Relaxed point defects in SiOCa3 (P63/mmc)

Each is one defect in a periodic cell, named by the atoms that it adds and removes. Nearby atoms may have rearranged, and its site needn't be the most stable one. Unless it was free, the lattice is the bulk crystal's, which may come from another functional.

F in place of one O atom (Ca96FO31Si32, charge +1), relaxed in r2SCAN:
160
Lattice="-9.9622 -5.7517 -10.9346 -9.9622 -5.7517 10.9346 -6.6415 11.5034 -10.9346" pbc="T T T"
Ca -16.605 3.807 -19.134
Ca -14.918 6.716 -19.137
O -13.278 7.665 -17.695
Ca -18.27 2.87 -16.399
Ca -14.939 2.872 -16.399
Ca -13.261 5.732 -16.409
O -19.927 3.829 -15.096
O -13.279 3.829 -15.097
Ca -14.965 -0.965 -13.66
Ca -11.601 -0.975 -13.661
Si -23.246 1.914 -13.661
Ca -19.929 1.936 -13.66
Si -16.602 1.914 -13.665
Ca -13.276 1.937 -13.66
Ca -18.291 4.758 -13.668
Ca -14.918 4.759 -13.671
Ca -11.645 4.778 -13.661
Ca -9.958 7.694 -13.659
O -16.603 -1.918 -12.23
O -19.924 3.832 -12.23
O -13.283 3.832 -12.23
O -9.961 9.585 -12.23
Si -9.963 -5.749 -10.92
Ca -14.941 -2.873 -10.931
Ca -11.623 -2.877 -10.928
Ca -23.244 -0.001 -10.932
Si -19.925 -0.008 -10.932
Ca -16.606 -0.002 -10.927
Si -13.28 -0.003 -10.921
Ca -9.963 0.003 -10.931
Ca -18.266 2.87 -10.929
Ca -14.942 2.87 -10.93
Ca -11.623 2.877 -10.93
Ca -8.302 2.875 -10.932
Ca -13.286 5.751 -10.93
Si -9.968 5.754 -10.932
Ca -8.304 8.627 -10.926
O -13.284 -3.835 -9.628
O -16.604 1.917 -9.628
O -9.962 1.917 -9.627
O -6.642 7.668 -9.628
Ca -18.285 -4.779 -8.187
Ca -14.923 -4.782 -8.205
Ca -11.645 -4.787 -8.199
Si -23.248 -1.917 -8.196
Ca -19.925 -1.946 -8.196
Si -16.603 -1.919 -8.195
Ca -13.289 -1.942 -8.201
Ca -21.601 0.968 -8.204
Ca -18.24 0.97 -8.193
Ca -14.965 0.97 -8.198
Ca -11.604 0.975 -8.201
Ca -8.319 0.975 -8.2
Ca -16.603 3.806 -8.198
Si -13.286 3.836 -8.196
Ca -9.963 3.812 -8.204
Si -6.641 3.836 -8.197
Ca -14.92 6.72 -8.19
Ca -11.645 6.721 -8.194
Ca -8.279 6.722 -8.194
Si -9.963 -1.915 -8.144
O -19.926 -3.838 -6.763
O -13.288 -3.838 -6.761
O -16.597 1.913 -6.762
O -9.962 1.922 -6.76
O -6.642 7.675 -6.762
Ca -19.925 -5.756 -5.46
Si -16.604 -5.753 -5.459
Ca -13.303 -5.77 -5.472
Ca -21.584 -2.888 -5.459
Ca -18.276 -2.876 -5.454
Ca -14.969 -2.886 -5.473
Ca -11.679 -2.909 -5.47
Ca -8.245 -2.912 -5.47
Si -19.925 0 -5.459
Ca -16.61 -0.003 -5.463
Ca -9.961 0.064 -5.47
Ca -21.558 2.866 -5.474
Ca -18.252 2.877 -5.458
Ca -14.942 2.88 -5.465
Ca -11.626 2.9 -5.47
Ca -8.294 2.9 -5.473
Ca -4.978 2.882 -5.461
Si -9.961 5.748 -5.458
Si -3.32 5.749 -5.464
Ca -13.291 5.757 -5.457
Ca -6.634 5.76 -5.458
Ca -11.627 8.616 -5.454
Si -9.963 -5.716 -5.435
Si -13.25 -0.02 -5.436
Si -6.672 -0.02 -5.436
O -19.925 -7.671 -4.159
O -16.609 -1.92 -4.161
O -19.917 3.832 -4.162
O -13.284 3.838 -4.161
O -6.638 3.839 -4.161
F -9.961 -1.92 -4.147
Ca -18.287 -6.724 -2.725
Ca -14.924 -6.729 -2.728
Si -19.925 -3.838 -2.727
Ca -16.608 -3.81 -2.725
Si -13.254 -3.821 -2.736
Si -6.674 -3.819 -2.736
Ca -18.25 -0.974 -2.727
Ca -14.987 -0.966 -2.734
Ca -4.94 -0.968 -2.737
Si -16.603 1.916 -2.73
Si -9.962 1.877 -2.735
Si -3.32 1.914 -2.729
Ca -13.301 1.955 -2.733
Ca -6.627 1.956 -2.733
Ca -18.279 4.776 -2.725
Ca -14.923 4.786 -2.728
Ca -11.646 4.78 -2.725
Ca -8.279 4.782 -2.727
Ca -9.962 -3.895 -2.626
Ca -11.674 -0.931 -2.628
Ca -8.251 -0.932 -2.627
O -19.924 -7.67 -1.287
O -16.605 -1.919 -1.295
O -9.962 -1.919 -1.345
O -13.284 3.833 -1.295
Ca -18.261 -8.63 0.004
Ca -14.944 -8.628 0.003
Si -16.601 -5.751 0.008
Ca -13.28 -5.753 0.004
Si -9.962 -5.745 -0.004
Ca -14.943 -2.873 0.005
Ca -11.621 -2.875 0.024
Ca -8.305 -2.874 0.027
Ca -4.983 -2.875 0.004
Ca -16.61 0.001 0.004
Si -13.276 -0.006 -0.004
Ca -9.963 -0.003 0.024
Si -6.648 -0.005 -0.003
Ca -3.316 0 0.002
Ca -14.947 2.879 0.006
Ca -11.625 2.873 0.005
Ca -8.301 2.872 0.005
O -16.603 -9.587 1.308
O -13.281 -3.834 1.307
O -6.644 -3.834 1.307
O -9.962 1.914 1.306
Ca -16.598 -7.695 2.734
Si -13.283 -7.667 2.738
Ca -14.919 -4.78 2.736
Ca -11.645 -4.785 2.745
Ca -13.285 -1.943 2.744
Si -9.964 -1.916 2.727
Ca -6.637 -1.945 2.746
Si -3.324 -1.915 2.74
Ca -14.966 0.972 2.739
Ca -11.602 0.971 2.743
O -13.288 -3.838 4.174
O -6.644 -3.835 4.172
Ca -13.275 -5.754 5.473
Si -9.962 -5.752 5.471
Ca -11.624 -2.878 5.476
Ca -8.304 -2.875 5.473
Ca -9.964 -3.809 8.21

F in place of one O atom (Ca36FO11Si12, charge +1), relaxed in HSE06:
60
Lattice="0 0 10.9346 9.9622 5.7517 0 0 11.5034 0" pbc="T T T"
Ca 1.661 2.873 0.02
Ca 0.005 5.752 0.014
Ca 8.302 8.63 0.017
O 0.001 7.667 1.296
O 6.645 7.668 1.295
O 3.323 13.419 1.296
Ca 3.326 3.805 2.735
Ca 1.646 6.733 2.73
Ca 5.009 6.719 2.705
Ca 8.278 6.716 2.729
Si 3.315 9.582 2.721
Ca 6.631 9.557 2.733
Ca 1.692 12.462 2.722
Ca 4.962 12.475 2.713
Ca 8.322 12.482 2.722
Si 6.635 15.33 2.72
Ca 9.96 15.308 2.717
Si 9.952 9.58 2.762
O 6.632 7.657 4.164
O 3.327 13.409 4.164
O 9.96 13.423 4.164
Ca 6.629 5.733 5.45
Ca 3.345 11.482 5.449
Si 0.003 0.03 5.486
Ca 1.72 2.828 5.456
Si 3.292 5.729 5.486
Ca 0.002 5.814 5.452
Ca 1.66 8.643 5.454
Ca 4.961 8.607 5.454
Ca 8.243 8.589 5.454
Si 6.675 11.482 5.486
Ca 4.998 14.366 5.455
Ca 8.298 14.393 5.453
F 0.002 3.826 6.775
O 3.323 9.582 6.758
O 6.646 15.335 6.758
Si 3.294 1.936 8.194
Ca 5.023 4.786 8.187
Si 0.004 7.636 8.193
Ca 3.332 7.702 8.191
Si 6.675 7.687 8.192
Ca 1.686 10.511 8.187
Ca 4.942 10.533 8.192
Ca 6.619 13.455 8.192
Ca 8.279 16.259 8.192
Ca 1.715 4.818 8.309
Ca 9.961 7.608 8.303
Ca 8.257 10.575 8.3
O 0.003 3.832 9.589
O 3.321 9.585 9.626
O 6.643 15.337 9.626
Si 0.003 0.001 10.922
Ca 4.978 2.887 10.928
Si 3.319 5.747 10.924
Ca 6.657 5.754 10.921
Ca 1.666 8.623 10.929
Ca 4.987 8.633 10.925
Ca 3.318 11.506 10.92
Si 6.647 11.499 10.921
Ca 8.299 14.37 10.925

F in place of one O atom (Ca36FO11Si12, atomic moments summing to 0.3 μB), relaxed in HSE06:
60
Lattice="0 0 10.9346 9.9622 5.7517 0 0 11.5034 0" pbc="T T T"
Ca 1.661 2.874 0.02
Ca 0.009 5.753 0.013
Ca 8.304 8.632 0.02
O 0.001 7.667 1.296
O 6.645 7.668 1.297
O 3.322 13.419 1.296
Ca 3.324 3.803 2.734
Ca 1.645 6.734 2.73
Ca 4.999 6.714 2.697
Ca 8.277 6.717 2.73
Si 3.32 9.585 2.729
Ca 6.628 9.556 2.734
Ca 1.683 12.459 2.715
Ca 4.96 12.475 2.711
Ca 8.314 12.474 2.715
Si 6.64 15.333 2.729
Ca 9.956 15.307 2.714
Si 9.958 9.583 2.771
O 0.005 7.676 4.167
O 6.639 7.661 4.168
O 3.336 13.412 4.167
Ca 6.628 5.733 5.45
Ca 3.346 11.482 5.448
Si 0.002 0.03 5.487
Ca 1.717 2.827 5.455
Si 3.293 5.729 5.486
Ca 0.002 5.813 5.452
Ca 1.659 8.645 5.454
Ca 4.959 8.605 5.453
Ca 8.24 8.589 5.459
Si 6.675 11.481 5.488
Ca 4.998 14.366 5.455
Ca 8.297 14.392 5.45
O 3.316 9.578 6.754
F 9.954 9.573 6.767
O 6.638 15.331 6.754
Si 3.288 1.933 8.188
Ca 5.027 4.789 8.188
Ca 3.332 7.703 8.193
Si 6.668 7.684 8.185
Ca 1.691 10.513 8.187
Ca 4.951 10.538 8.196
Si 9.959 13.386 8.188
Ca 6.622 13.457 8.192
Ca 8.289 16.262 8.196
Ca 0 1.857 8.307
Ca 1.722 4.82 8.309
Ca 8.26 10.576 8.303
O 0.005 3.833 9.588
O 3.323 9.585 9.625
O 6.646 15.339 9.625
Si 0.004 0.002 10.924
Ca 4.976 2.888 10.924
Si 3.322 5.749 10.929
Ca 6.659 5.754 10.921
Ca 1.665 8.623 10.925
Ca 4.986 8.634 10.927
Ca 3.318 11.507 10.918
Si 6.649 11.499 10.923
Ca 8.298 14.367 10.924
